Relaxed structures from a DFT study of one Ag atom on free-standing pristine graphene, at 4% biaxial tension

They can include metastable forms and reference structures, such as a clean host or a free molecule. Learned potentials proposed many of the starting structures, and made any amorphous part.

A slab (AgC72, net moment 1 μB), relaxed in r2SCAN+rVV10:
73
Lattice="15.3176 0 0 -7.6588 13.2655 0 0 0 14" pbc="T T F"
C 3.813 0.747 5.703
C 6.365 0.746 5.701
C 8.918 0.746 5.701
C 11.47 0.746 5.701
C 14.023 0.747 5.703
C 1.259 0.755 5.706
C -0.019 1.487 5.7
C 2.536 1.487 5.7
C 5.088 1.484 5.702
C 7.641 1.484 5.701
C 10.194 1.484 5.701
C 12.747 1.484 5.703
C -0.018 2.959 5.7
C 2.536 2.96 5.7
C 5.088 2.958 5.701
C 7.641 2.957 5.701
C 10.194 2.957 5.702
C 12.747 2.958 5.701
C -1.295 3.695 5.7
C 1.259 3.696 5.701
C 3.812 3.696 5.7
C 6.364 3.695 5.701
C 8.917 3.694 5.701
C 11.47 3.694 5.701
C -1.294 5.169 5.701
C 1.259 5.169 5.701
C 3.812 5.169 5.7
C 6.365 5.168 5.701
C 8.918 5.168 5.701
C 11.471 5.168 5.701
C -2.571 5.905 5.701
C -0.018 5.906 5.701
C 2.535 5.906 5.7
C 5.088 5.905 5.701
C 7.641 5.905 5.701
C 10.194 5.905 5.701
C -2.57 7.379 5.701
C -0.018 7.379 5.7
C 2.535 7.379 5.7
C 5.088 7.379 5.7
C 7.641 7.379 5.701
C 10.195 7.379 5.701
C -3.847 8.115 5.7
C -1.294 8.116 5.7
C 1.258 8.116 5.7
C 3.811 8.116 5.7
C 6.364 8.115 5.7
C 8.917 8.116 5.702
C -3.845 9.589 5.7
C -1.293 9.59 5.7
C 1.259 9.59 5.7
C 3.811 9.59 5.701
C 6.363 9.589 5.699
C 8.918 9.589 5.703
C -5.122 10.325 5.7
C -2.57 10.327 5.7
C -0.018 10.327 5.7
C 2.535 10.327 5.7
C 5.087 10.326 5.7
C 7.639 10.325 5.7
C -5.116 11.797 5.705
C -2.568 11.8 5.7
C -0.017 11.801 5.701
C 2.535 11.801 5.701
C 5.086 11.8 5.7
C 7.634 11.796 5.706
C -6.4 12.538 5.734
C -3.844 12.537 5.7
C -1.293 12.538 5.7
C 1.259 12.538 5.701
C 3.81 12.538 5.7
C 6.361 12.537 5.7
Ag -6.467 12.577 8.301

A slab (AgC72, net moment 1 μB), relaxed in r2SCAN+rVV10:
73
Lattice="15.3176 0 0 -7.6588 13.2655 0 0 0 14" pbc="T T F"
Ag 1.231 0.723 5.698
C 1.263 0.727 8.268
C 3.818 0.728 8.301
C 6.369 0.727 8.301
C 8.921 0.727 8.3
C 11.473 0.727 8.301
C 14.024 0.728 8.302
C -0.022 1.469 8.296
C 2.546 1.469 8.297
C 5.093 1.465 8.302
C 7.645 1.465 8.301
C 10.197 1.465 8.3
C 12.748 1.465 8.302
C -0.016 2.941 8.301
C 2.541 2.941 8.301
C 5.093 2.939 8.301
C 7.645 2.938 8.301
C 10.197 2.938 8.3
C 12.749 2.939 8.301
C -1.292 3.677 8.302
C 1.262 3.677 8.299
C 3.817 3.677 8.302
C 6.369 3.676 8.3
C 8.921 3.676 8.3
C 11.473 3.676 8.3
C 1.262 5.149 8.299
C 6.368 5.149 8.301
C 8.921 5.149 8.3
C 11.474 5.149 8.3
C -1.291 5.15 8.301
C 3.816 5.15 8.301
C -2.568 5.887 8.3
C -0.015 5.887 8.3
C 2.539 5.887 8.3
C 5.092 5.887 8.301
C 7.645 5.886 8.301
C 10.197 5.886 8.3
C -2.567 7.36 8.3
C -0.014 7.36 8.3
C 2.539 7.36 8.3
C 5.092 7.36 8.3
C 7.645 7.36 8.301
C 10.198 7.36 8.301
C -3.844 8.097 8.301
C -1.291 8.097 8.3
C 1.262 8.097 8.3
C 3.815 8.097 8.3
C 6.368 8.097 8.301
C 8.921 8.096 8.301
C -3.843 9.57 8.301
C -1.291 9.571 8.3
C 1.262 9.571 8.3
C 3.815 9.571 8.3
C 6.368 9.57 8.301
C 8.921 9.57 8.301
C -5.12 10.306 8.302
C -2.567 10.308 8.3
C -0.014 10.308 8.3
C 2.539 10.308 8.3
C 5.091 10.308 8.3
C 7.644 10.306 8.302
C -5.119 11.779 8.302
C -2.567 11.782 8.299
C -0.014 11.782 8.3
C 2.539 11.782 8.3
C 5.092 11.782 8.299
C 7.644 11.779 8.302
C -6.397 12.511 8.297
C -3.843 12.518 8.298
C -1.29 12.519 8.3
C 1.262 12.519 8.3
C 3.815 12.519 8.3
C 6.367 12.518 8.299

A slab (AgC72, net moment 1 μB), relaxed in r2SCAN+rVV10:
73
Lattice="15.3176 0 0 -7.6588 13.2655 0 0 0 14" pbc="T T F"
C 1.275 0.742 5.696
C 3.827 0.74 5.697
C 6.379 0.74 5.698
C 8.931 0.74 5.698
C 11.483 0.74 5.697
C 14.035 0.742 5.696
C -0.004 1.478 5.699
C 2.55 1.478 5.696
C 5.103 1.477 5.697
C 7.655 1.477 5.698
C 10.207 1.477 5.698
C 12.759 1.478 5.696
C -0.004 2.95 5.699
C 2.55 2.951 5.697
C 5.102 2.951 5.697
C 7.655 2.95 5.698
C 10.208 2.951 5.698
C 12.76 2.951 5.698
C -1.281 3.688 5.698
C 1.273 3.688 5.698
C 3.826 3.688 5.697
C 6.378 3.687 5.698
C 8.931 3.687 5.699
C 11.484 3.688 5.698
C -1.28 5.161 5.698
C 1.273 5.161 5.698
C 3.826 5.161 5.697
C 6.379 5.161 5.698
C 8.932 5.161 5.699
C 11.484 5.161 5.699
C -2.557 5.898 5.699
C -0.004 5.899 5.698
C 2.549 5.898 5.697
C 5.102 5.898 5.697
C 7.655 5.898 5.698
C 10.208 5.898 5.699
C -2.557 7.372 5.699
C -0.004 7.372 5.698
C 2.549 7.372 5.697
C 5.102 7.371 5.697
C 7.655 7.371 5.698
C 10.209 7.371 5.698
C -3.833 8.109 5.699
C -1.28 8.109 5.699
C 1.272 8.109 5.698
C 3.825 8.109 5.697
C 6.378 8.107 5.696
C 8.932 8.107 5.697
C -3.833 9.583 5.7
C -1.28 9.583 5.698
C 1.273 9.583 5.698
C 3.825 9.583 5.698
C 6.377 9.58 5.696
C 8.933 9.58 5.697
C -5.109 10.32 5.7
C -2.557 10.32 5.699
C -0.004 10.32 5.698
C 2.548 10.32 5.697
C 5.101 10.32 5.699
C 7.655 10.312 5.702
C -5.107 11.795 5.697
C -2.556 11.794 5.697
C -0.004 11.794 5.698
C 2.548 11.794 5.697
C 5.099 11.795 5.696
C 7.655 11.794 5.73
C -6.379 12.535 5.702
C -3.832 12.532 5.696
C -1.28 12.531 5.697
C 1.272 12.531 5.697
C 3.823 12.532 5.696
C 6.371 12.535 5.702
Ag 7.641 11.782 8.304
